Relaxed surfaces of ScZr4N5 (I4/m)

Miller indices refer to the conventional cell with roughly a = 7.3 Å, c = 4.6 Å. A slab's termination, or an adsorbate's site, needn't be the most stable one. Unless it was free, the lattice is the bulk crystal's, which may come from another functional.

A (001) slab with CO added as an adsorbate (1 C, 20 N, 1 O, 4 Sc and 16 Zr atoms), relaxed in r2SCAN with the first 20 atoms held:
42
Lattice="7.2185 0 0 0 7.2185 0 0 0 21.8569" pbc="T T F"
N 5.05 0.719 6.243
N 0.719 2.168 6.243
N 3.609 3.609 6.217
N 6.499 5.05 6.243
N 2.168 6.499 6.243
Sc 0 0 6.345
Zr 2.867 1.446 6.365
Zr 5.773 2.867 6.365
Zr 1.446 4.351 6.365
Zr 4.351 5.773 6.365
N 2.898 1.469 8.439
N 5.749 2.898 8.439
N 1.469 4.32 8.439
N 4.32 5.749 8.439
N 0 0 8.472
Zr 5.064 0.721 8.611
Zr 0.721 2.154 8.611
Sc 3.609 3.609 8.579
Zr 6.497 5.064 8.611
Zr 2.154 6.497 8.611
Zr 2.874 1.443 10.761
Zr 5.786 2.883 10.764
Zr 1.437 4.32 10.76
Zr 4.333 5.747 10.753
Sc 7.215 7.212 10.775
N 5.053 0.713 10.912
N 0.718 2.16 10.949
N 3.607 3.595 10.868
N 2.161 6.492 10.912
N 6.501 5.052 10.954
N 0.013 0.042 12.815
Zr 5.038 0.698 13.044
Sc 3.629 3.593 13.009
Zr 2.139 6.435 13.042
N 2.927 1.435 13.078
N 5.773 2.922 13.093
N 1.458 4.274 13.079
N 4.284 5.756 13.062
Zr 0.757 2.191 13.156
Zr 6.473 5.08 13.153
C 7.144 7.004 14.22
O 0.327 0.913 14.884

A (001) slab with CO added as an adsorbate (1 C, 20 N, 1 O, 4 Sc and 16 Zr atoms), relaxed in r2SCAN with the first 20 atoms held:
42
Lattice="7.2185 0 0 0 7.2185 0 0 0 21.8569" pbc="T T F"
N 5.05 0.719 6.243
N 0.719 2.168 6.243
N 3.609 3.609 6.217
N 6.499 5.05 6.243
N 2.168 6.499 6.243
Sc 0 0 6.345
Zr 2.867 1.446 6.365
Zr 5.773 2.867 6.365
Zr 1.446 4.351 6.365
Zr 4.351 5.773 6.365
N 2.898 1.469 8.439
N 5.749 2.898 8.439
N 1.469 4.32 8.439
N 4.32 5.749 8.439
N 0 0 8.472
Zr 5.064 0.721 8.611
Zr 0.721 2.154 8.611
Sc 3.609 3.609 8.579
Zr 6.497 5.064 8.611
Zr 2.154 6.497 8.611
Zr 1.459 4.322 10.726
Zr 2.859 1.435 10.762
Zr 5.783 2.884 10.77
Zr 4.337 5.739 10.763
Sc 0.007 7.212 10.801
N 5.066 0.697 10.907
N 0.712 2.131 10.937
N 3.628 3.591 10.872
N 6.493 5.085 10.944
N 2.15 6.5 10.962
N 1.562 4.309 12.846
Zr 5.055 0.705 12.989
N 7.185 0.079 13.068
N 2.886 1.384 13.084
Zr 0.698 2.167 13.133
N 5.721 2.851 13.06
Sc 3.636 3.562 13.056
Zr 6.537 5.032 13.134
N 4.346 5.764 13.132
Zr 2.133 6.505 13.124
C 1.205 4.083 14.214
O 1.066 5.333 14.779

A (001) slab with CO added as an adsorbate (1 C, 20 N, 1 O, 4 Sc and 16 Zr atoms), relaxed in r2SCAN with the first 20 atoms held:
42
Lattice="7.2185 0 0 0 7.2185 0 0 0 21.8569" pbc="T T F"
N 5.05 0.719 6.243
N 0.719 2.168 6.243
N 3.609 3.609 6.217
N 6.499 5.05 6.243
N 2.168 6.499 6.243
Sc 0 0 6.345
Zr 2.867 1.446 6.365
Zr 5.773 2.867 6.365
Zr 1.446 4.351 6.365
Zr 4.351 5.773 6.365
N 2.898 1.469 8.439
N 5.749 2.898 8.439
N 1.469 4.32 8.439
N 4.32 5.749 8.439
N 0 0 8.472
Zr 5.064 0.721 8.611
Zr 0.721 2.154 8.611
Sc 3.609 3.609 8.579
Zr 6.497 5.064 8.611
Zr 2.154 6.497 8.611
Zr 2.878 1.427 10.761
Zr 5.772 2.903 10.764
Zr 1.449 4.352 10.769
Zr 4.336 5.754 10.78
Sc 7.215 7.192 10.81
N 5.068 0.712 10.911
N 0.716 2.144 10.898
N 3.614 3.596 10.867
N 6.498 5.07 10.917
N 2.155 6.507 10.922
N 7.168 0.102 13.015
Zr 5.037 0.723 13.002
Zr 0.744 2.163 12.991
Sc 3.631 3.614 13.019
N 1.522 4.226 12.997
N 2.892 1.434 13.088
N 5.779 2.879 13.088
N 4.328 5.775 13.081
Zr 2.085 6.434 13.143
Zr 6.553 5.081 13.151
C 0.583 5.703 14.924
O 1.552 6.193 15.449

A (001) slab with CO added as an adsorbate (1 C, 20 N, 1 O, 4 Sc and 16 Zr atoms), relaxed in r2SCAN with the first 20 atoms held:
42
Lattice="7.2185 0 0 0 7.2185 0 0 0 21.8569" pbc="T T F"
N 5.05 0.719 6.243
N 0.719 2.168 6.243
N 3.609 3.609 6.217
N 6.499 5.05 6.243
N 2.168 6.499 6.243
Sc 0 0 6.345
Zr 2.867 1.446 6.365
Zr 5.773 2.867 6.365
Zr 1.446 4.351 6.365
Zr 4.351 5.773 6.365
N 2.898 1.469 8.439
N 5.749 2.898 8.439
N 1.469 4.32 8.439
N 4.32 5.749 8.439
N 0 0 8.472
Zr 5.064 0.721 8.611
Zr 0.721 2.154 8.611
Sc 3.609 3.609 8.579
Zr 6.497 5.064 8.611
Zr 2.154 6.497 8.611
Zr 4.331 5.762 10.748
Sc 0.011 0.02 10.811
Zr 2.864 1.47 10.778
Zr 5.785 2.88 10.771
Zr 1.455 4.315 10.777
N 5.077 0.71 10.901
N 0.706 2.14 10.86
N 3.614 3.612 10.868
N 6.509 5.079 10.899
N 2.143 6.511 10.907
Zr 5.057 0.746 12.997
Sc 3.618 3.611 13.026
Zr 6.478 5.058 12.995
Zr 2.163 6.477 13.001
N 2.933 1.437 13.077
Zr 0.754 2.166 13.108
N 5.752 2.9 13.08
N 1.451 4.364 13.085
N 4.331 5.78 13.104
N 7.21 7.185 13.092
C 0.893 2.034 15.425
O 1.021 1.923 16.562

A (001) slab (20 N, 4 Sc and 16 Zr atoms), relaxed in HSE06+D4 with the first 20 atoms held:
40
Lattice="7.2185 0 0 0 7.2185 0 0 0 21.8569" pbc="T T F"
N 5.05 0.719 6.243
N 0.719 2.168 6.243
N 3.609 3.609 6.217
N 6.499 5.05 6.243
N 2.168 6.499 6.243
Sc 0 0 6.345
Zr 2.867 1.446 6.365
Zr 5.773 2.867 6.365
Zr 1.446 4.351 6.365
Zr 4.351 5.773 6.365
N 2.898 1.469 8.439
N 5.749 2.898 8.439
N 1.469 4.32 8.439
N 4.32 5.749 8.439
N 0 0 8.472
Zr 5.064 0.721 8.611
Zr 0.721 2.154 8.611
Sc 3.609 3.609 8.579
Zr 6.497 5.064 8.611
Zr 2.154 6.497 8.611
Zr 2.886 1.454 10.727
Zr 5.765 2.886 10.727
Zr 1.454 4.333 10.727
Zr 4.333 5.765 10.727
Sc 0 0 10.76
N 3.609 3.609 10.836
N 5.079 0.709 10.87
N 0.709 2.14 10.87
N 6.509 5.079 10.87
N 2.14 6.509 10.87
Zr 5.053 0.741 12.932
Zr 0.741 2.165 12.932
Zr 6.477 5.053 12.932
Zr 2.165 6.477 12.932
Sc 3.609 3.609 12.958
N 0 0 13.078
N 2.89 1.443 13.062
N 5.776 2.89 13.062
N 1.443 4.329 13.062
N 4.329 5.776 13.062

A (001) slab with CO added as an adsorbate (1 C, 20 N, 1 O, 4 Sc and 16 Zr atoms), relaxed in HSE06+D4 with the first 20 atoms held:
42
Lattice="7.2185 0 0 0 7.2185 0 0 0 21.8569" pbc="T T F"
N 5.05 0.719 6.243
N 0.719 2.168 6.243
N 3.609 3.609 6.217
N 6.499 5.05 6.243
N 2.168 6.499 6.243
Sc 0 0 6.345
Zr 2.867 1.446 6.365
Zr 5.773 2.867 6.365
Zr 1.446 4.351 6.365
Zr 4.351 5.773 6.365
N 2.898 1.469 8.439
N 5.749 2.898 8.439
N 1.469 4.32 8.439
N 4.32 5.749 8.439
N 0 0 8.472
Zr 5.064 0.721 8.611
Zr 0.721 2.154 8.611
Sc 3.609 3.609 8.579
Zr 6.497 5.064 8.611
Zr 2.154 6.497 8.611
Zr 2.869 1.446 10.742
Zr 5.78 2.873 10.744
Zr 1.441 4.324 10.737
Zr 4.336 5.739 10.733
Sc 7.218 7.205 10.745
N 3.607 3.591 10.842
N 5.051 0.709 10.879
N 0.716 2.157 10.914
N 6.501 5.041 10.919
N 2.165 6.497 10.874
N 0.01 0.039 12.758
Zr 5.037 0.69 12.983
N 2.933 1.431 13.02
N 5.774 2.915 13.041
Sc 3.63 3.588 12.96
N 1.46 4.267 13.028
N 4.284 5.754 13.013
Zr 2.136 6.431 12.986
Zr 0.759 2.186 13.088
Zr 6.476 5.077 13.091
C 7.153 6.991 14.145
O 0.362 0.881 14.804
